Relaxed point defects in MgZnTe2 (I-42d)

Each is one defect in a periodic cell, named by the atoms that it adds and removes. Nearby atoms may have rearranged, and its site needn't be the most stable one. Unless it was free, the lattice is the bulk crystal's, which may come from another functional.

One interstitial H atom (HMg12Te24Zn12, charge +1), loosely relaxed in r2SCAN:
49
Lattice="3.1579 -9.4738 -6.243 3.1579 9.4738 -6.243 9.4738 -3.1579 6.243" pbc="T T T"
Mg 6.32 -3.14 -9.416
Mg 6.217 3.28 -9.258
Zn 9.555 -0.148 -9.214
Te 4.692 -4.804 -7.852
Te 4.736 1.445 -7.798
Te 7.873 -1.532 -7.741
Zn 6.65 -5.915 -6.603
Mg 9.524 -3.171 -6.207
Zn 6.324 0.013 -6.223
Zn 12.644 -0.005 -6.23
Zn 6.314 6.32 -6.231
H 5.657 -7.304 -5.447
Te 14.058 -4.748 -4.684
Te 4.847 -1.556 -4.677
Te 11.179 -1.562 -4.67
Te 7.798 1.582 -4.69
Te 4.853 4.733 -4.695
Te 7.798 -4.715 -4.625
Te 4.612 -8.154 -4.409
Zn 6.354 3.18 -3.162
Mg 9.501 -6.356 -3.112
Zn 12.615 -3.155 -3.121
Zn 6.291 -3.103 -3.103
Mg 3.126 0.009 -3.148
Mg 9.479 0.01 -3.117
Te 11.05 -10.924 -1.575
Te 11.036 -4.617 -1.571
Te 1.597 -1.699 -1.574
Te 7.892 -1.673 -1.561
Te 4.766 1.684 -1.606
Te 11.067 1.697 -1.571
Te 7.899 4.622 -1.565
Te 7.903 -8.013 -1.54
Te 4.759 -4.599 -1.539
Mg 12.525 6.213 -0.101
Mg 6.326 -6.311 0.013
Mg 12.623 -6.266 0.01
Zn 9.453 -3.162 -0.015
Mg 6.33 0.006 0.017
Mg 12.632 0.002 -0.013
Zn 9.474 3.139 -0.025
Te 10.939 -7.868 1.539
Te 10.937 -1.582 1.525
Te 8.011 -4.728 1.562
Te 4.626 -1.573 1.558
Te 8.022 1.575 1.554
Zn 9.469 -6.308 3.11
Mg 6.316 -3.161 3.115
Zn 9.474 -0.04 3.075

One interstitial H atom (HMg12Te24Zn12, charge -1), loosely relaxed in r2SCAN:
49
Lattice="3.1579 -9.4738 -6.243 3.1579 9.4738 -6.243 9.4738 -3.1579 6.243" pbc="T T T"
Mg 6.318 -0.026 -12.338
Mg 6.341 3.051 -9.41
Mg 6.477 -3.34 -9.115
Te 4.558 -4.847 -7.763
Te 7.857 -1.332 -7.782
Te 4.672 1.454 -7.818
H 7.805 -4.406 -7.723
Zn 6.955 -5.534 -6.894
Mg 9.21 -3.351 -6.431
Zn 12.561 -0.096 -6.2
Zn 6.245 0.035 -6.229
Zn 6.286 6.292 -6.225
Te 4.888 -7.832 -4.778
Te 11.079 -1.758 -4.757
Te 7.836 1.523 -4.708
Te 4.878 4.663 -4.683
Te 14.176 -4.871 -4.569
Te 4.808 -1.565 -4.633
Te 7.754 -4.744 -4.503
Zn 6.201 -9.379 -3.174
Zn 12.619 -3.237 -3.161
Mg 9.494 -0.113 -3.156
Mg 9.479 -6.351 -3.051
Mg 3.098 0.003 -3.065
Zn 6.403 3.079 -3.147
Zn 12.604 3.114 -3.086
Mg 9.432 6.288 -3.097
Zn 6.252 -3.138 -3.044
Te 11.015 1.63 -1.555
Te 4.768 1.679 -1.592
Te 11.02 -11.025 -1.504
Te 7.894 -8.057 -1.548
Te 4.684 -4.66 -1.544
Te 11.031 -4.631 -1.506
Te 1.531 -1.714 -1.524
Te 7.851 -1.673 -1.504
Te 7.935 4.546 -1.537
Mg 6.327 -6.337 -0.03
Zn 9.432 -3.17 0.026
Mg 12.617 -0.016 0.015
Mg 12.557 -6.322 0.098
Mg 6.255 0.005 0.065
Zn 9.517 3.132 0.067
Te 10.876 -7.964 1.604
Te 7.98 -4.764 1.583
Te 4.569 -1.596 1.604
Te 10.905 -1.584 1.588
Te 7.978 1.559 1.596
Zn 9.391 -0.067 3.16

One interstitial H atom (HMg24Te48Zn24, atomic moments summing to 0.6 μB), relaxed in r2SCAN:
97
Lattice="-9.4738 -9.4738 -6.243 9.4738 -9.4738 -6.243 6.3159 -6.3159 12.486" pbc="T T T"
Te 1.32 -17.729 -10.547
Mg -0.118 -15.77 -9.235
Te -4.742 -14.095 -7.799
Te 1.581 -14.097 -7.797
Mg 9.368 -9.583 -6.257
Mg 3.136 -15.826 -6.246
Zn 6.277 -12.689 -6.231
Zn -0.001 -12.628 -6.236
Mg 3.162 -9.481 -6.226
Te 4.853 -20.525 -4.678
Te 1.453 -17.387 -4.667
Te 4.814 -14.259 -4.672
Te -1.468 -14.208 -4.673
Te 1.464 -11.057 -4.672
Te 7.717 -11.127 -4.652
Te -4.862 -11.047 -4.68
Te -1.466 -7.902 -4.679
Te 4.861 -7.899 -4.677
Mg 3.151 -18.966 -3.116
Zn -0.004 -15.792 -3.115
Zn 6.305 -15.812 -3.109
Mg 9.477 -12.651 -3.111
Mg -3.162 -12.623 -3.122
Mg 3.15 -12.647 -3.121
Zn -0.001 -9.476 -3.116
Zn 6.298 -9.493 -3.104
Mg -3.164 -6.329 -3.129
Mg 3.165 -6.318 -3.123
Zn -6.318 -9.61 -2.993
Te 4.759 -23.563 -1.559
Te -1.572 -17.26 -1.555
Te 4.728 -17.278 -1.556
Te 7.899 -14.351 -1.565
Te 1.572 -14.329 -1.557
Te 4.721 -10.959 -1.554
Te -1.579 -10.939 -1.56
Te -4.743 -8.03 -1.565
Te 1.58 -8.004 -1.568
Te -1.587 -4.629 -1.568
Te 7.821 -8.05 -1.47
Te 11.038 -11.049 -1.443
Zn 3.17 -22.114 0.008
Mg 6.323 -18.954 0.006
Zn -3.13 -15.782 0.004
Zn 3.151 -15.801 -0.008
Zn 9.467 -15.807 0.011
Mg 0.008 -12.623 -0.002
Mg 6.339 -12.638 -0.022
Zn -3.15 -9.475 0.003
Zn 3.155 -9.472 -0.009
Zn 9.46 -9.507 0.047
Mg 0.007 -6.302 -0.012
Mg 6.273 -6.308 0.048
Zn 3.148 -3.157 0
Te 4.66 -14.229 1.519
Te 1.704 -11.049 1.548
Te -1.695 -7.871 1.535
Te 4.619 -20.524 1.571
Te 1.689 -17.371 1.562
Te 7.997 -17.374 1.574
Te 10.929 -14.262 1.608
Te -1.674 -14.201 1.56
Te 7.994 -11.082 1.595
Te 4.6 -7.904 1.585
Te 1.699 -4.738 1.562
Zn 3.153 -18.942 3.128
Zn 9.473 -18.946 3.12
Mg 0.012 -15.775 3.121
Mg 6.308 -15.796 3.134
Zn 9.469 -12.657 3.144
Zn -3.138 -12.62 3.108
Zn 3.236 -12.615 3.054
Mg 6.318 -9.469 3.129
Mg 0.018 -9.431 3.075
Zn 3.149 -6.318 3.14
Mg 12.645 -15.812 3.158
Te 1.675 -14.088 4.587
Te -1.574 -11.095 4.614
Te 4.727 -17.481 4.695
Te 11.048 -17.501 4.704
Te 7.888 -14.115 4.7
Te 4.752 -11.161 4.682
Te 11.054 -11.184 4.693
Te 1.581 -7.782 4.694
Te 4.75 -4.858 4.686
Zn 0.201 -12.44 6.025
Mg 3.149 -15.774 6.244
Zn 6.312 -12.636 6.246
Mg 9.478 -9.483 6.246
Mg 3.202 -9.441 6.245
Mg 3.179 -3.236 6.32
H -0.661 -13.502 6.946
Te 7.783 -11.058 7.805
Te 1.523 -10.998 7.807
Te 4.88 -7.874 7.815
Zn 6.32 -9.48 9.37
Te 7.901 -8.001 10.922
